Relaxed surfaces of Pt6ZnSb (Fm-3m)

Miller indices refer to the conventional cell with roughly a = 7.9 Å. A slab's termination, or an adsorbate's site, needn't be the most stable one. Unless it was free, the lattice is the bulk crystal's, which may come from another functional.

A (111) slab (18 Pt, 3 Sb and 3 Zn atoms), relaxed in PBEsol with the first 8 atoms held:
24
Lattice="5.5858 0 0 -2.7929 4.8375 0 0 0 25.682" pbc="T T F"
Zn 0 0 11.701
Pt 2.793 0 11.701
Pt -1.396 2.419 11.701
Pt 1.396 2.419 11.701
Pt 0 1.612 13.981
Sb 2.793 1.612 13.981
Pt -1.396 4.031 13.981
Pt 1.396 4.031 13.981
Pt 0 1.595 7.116
Pt -1.412 4.04 7.116
Pt 1.412 4.04 7.116
Zn 2.793 1.612 7.178
Sb 0 3.225 9.247
Pt 1.395 0.806 9.465
Pt 4.19 0.806 9.465
Pt 2.793 3.226 9.465
Zn 0 3.225 16.229
Pt 1.386 0.8 16.25
Pt 4.2 0.8 16.25
Pt 2.793 3.238 16.25
Pt -1.369 2.434 18.455
Pt 1.369 2.434 18.455
Pt 0 4.806 18.455
Sb 0 0 18.753

A (331) slab (36 Pt, 6 Sb and 6 Zn atoms), relaxed in PBEsol with the first 20 atoms held:
48
Lattice="5.5858 0 0 2.7929 12.174 0 0 0 25.1537" pbc="T T F"
Pt 2.793 5.126 10.765
Sb 5.586 5.126 10.765
Pt 4.189 11.213 10.765
Pt 6.982 11.213 10.765
Pt 2.793 1.281 11.671
Zn 5.586 1.281 11.671
Pt 4.189 7.368 11.671
Pt 6.982 7.368 11.671
Pt 1.396 3.524 12.577
Pt 4.189 3.524 12.577
Sb 2.793 9.611 12.577
Pt 5.586 9.611 12.577
Zn 2.793 5.767 13.483
Pt 5.586 5.767 13.483
Pt 4.189 11.854 13.483
Pt 6.982 11.854 13.483
Sb 2.793 1.922 14.389
Pt 5.586 1.922 14.389
Pt 4.189 8.009 14.389
Pt 6.982 8.009 14.389
Sb 2.792 0.259 7.011
Pt 1.362 2.402 7.363
Pt 4.222 2.402 7.363
Zn 2.793 4.544 8.116
Pt 5.586 4.578 8.201
Pt 4.151 10.639 8.19
Pt 7.018 10.64 8.19
Pt 4.182 6.762 8.951
Pt 6.991 6.761 8.952
Pt 5.586 0.67 9.058
Zn 5.586 8.94 9.657
Pt 2.792 8.934 9.809
Pt 1.432 2.802 9.949
Pt 4.152 2.801 9.948
Zn 5.585 10.26 15.211
Pt 2.792 10.249 15.296
Pt 1.375 4.239 15.351
Pt 4.209 4.239 15.35
Pt 2.792 6.404 16.153
Pt 1.362 0.32 16.303
Pt 4.224 0.321 16.303
Sb 5.585 6.361 16.342
Pt 2.792 2.532 16.906
Zn 5.586 2.524 16.926
Pt 4.206 8.591 17.061
Pt 6.964 8.591 17.061
Pt 5.585 10.769 17.759
Sb 2.792 10.74 17.983

A (110) slab (48 Pt, 8 Sb and 8 Zn atoms), relaxed in PBEsol with the first 32 atoms held:
64
Lattice="7.8995 0 0 0 11.1716 0 0 0 24.0552" pbc="T T F"
Pt 1.975 1.396 9.933
Pt 5.925 1.396 9.933
Pt 1.975 4.189 9.933
Pt 5.925 4.189 9.933
Pt 1.975 6.982 9.933
Pt 5.925 6.982 9.933
Pt 1.975 9.775 9.933
Pt 5.925 9.775 9.933
Zn 0 0 11.329
Sb 3.95 0 11.329
Pt 0 2.793 11.329
Pt 3.95 2.793 11.329
Zn 0 5.586 11.329
Sb 3.95 5.586 11.329
Pt 0 8.379 11.329
Pt 3.95 8.379 11.329
Pt 1.975 1.396 12.726
Pt 5.925 1.396 12.726
Pt 1.975 4.189 12.726
Pt 5.925 4.189 12.726
Pt 1.975 6.982 12.726
Pt 5.925 6.982 12.726
Pt 1.975 9.775 12.726
Pt 5.925 9.775 12.726
Pt 0 0 14.122
Pt 3.95 0 14.122
Sb 0 2.793 14.122
Zn 3.95 2.793 14.122
Pt 0 5.586 14.122
Pt 3.95 5.586 14.122
Sb 0 8.379 14.122
Zn 3.95 8.379 14.122
Sb 0 2.786 6.267
Pt 1.932 1.397 7.294
Pt 5.967 1.397 7.294
Pt 1.925 4.189 7.294
Pt 5.975 4.189 7.294
Pt 2.086 6.963 7.274
Pt 5.814 6.963 7.274
Pt 2.112 9.789 7.272
Pt 5.788 9.789 7.272
Sb 0 8.394 8.124
Zn 3.95 2.798 8.342
Pt 3.95 0.099 8.54
Pt 3.95 5.494 8.53
Zn 3.95 8.367 8.498
Pt 0 0.007 8.597
Pt 0 5.575 8.607
Pt 1.98 1.367 15.604
Pt 5.92 1.367 15.604
Pt 1.98 4.22 15.604
Pt 5.919 4.22 15.604
Pt 1.984 6.954 15.603
Pt 5.916 6.954 15.603
Pt 1.985 9.804 15.603
Pt 5.915 9.804 15.603
Pt 0 2.794 16.746
Pt 3.95 2.792 16.715
Pt 0 8.38 16.739
Pt 3.95 8.378 16.721
Zn 0 5.589 16.756
Zn 0 11.167 16.756
Sb 3.95 0.002 16.899
Sb 3.95 5.583 16.899

A (311) slab (30 Pt, 5 Sb and 5 Zn atoms), relaxed in PBEsol with the first 16 atoms held:
40
Lattice="5.5858 0 0 -2.7929 9.263 0 0 0 24.9981" pbc="T T F"
Pt 0 0.842 10.713
Zn 2.793 0.842 10.713
Pt -1.396 5.474 10.713
Pt 1.396 5.474 10.713
Sb 0 3.368 11.904
Pt 2.793 3.368 11.904
Pt -1.396 8 11.904
Pt 1.396 8 11.904
Pt 1.396 1.263 13.094
Pt 4.189 1.263 13.094
Pt 0 5.895 13.094
Zn 2.793 5.895 13.094
Pt 1.396 3.789 14.285
Pt 4.189 3.789 14.285
Sb 0 8.421 14.285
Pt 2.793 8.421 14.285
Sb 2.793 2.417 7.078
Pt 0 2.451 7.294
Pt -1.379 6.959 7.361
Pt 1.379 6.959 7.361
Pt 2.793 4.818 8.165
Zn 0 4.934 8.233
Pt 1.429 0.37 8.304
Pt 4.157 0.37 8.304
Pt 1.404 2.922 9.544
Pt 4.181 2.922 9.544
Sb 2.793 7.559 9.474
Pt 0 7.634 9.609
Zn 0 1.688 15.35
Pt 2.793 1.687 15.378
Pt -1.41 6.295 15.409
Pt 1.41 6.295 15.409
Pt 0 4.371 16.721
Pt -1.389 8.913 16.694
Pt 1.389 8.913 16.694
Sb 2.793 4.319 17.249
Pt 1.324 2.161 17.544
Pt 4.262 2.161 17.544
Zn 0 6.875 17.612
Pt 2.793 6.855 17.666
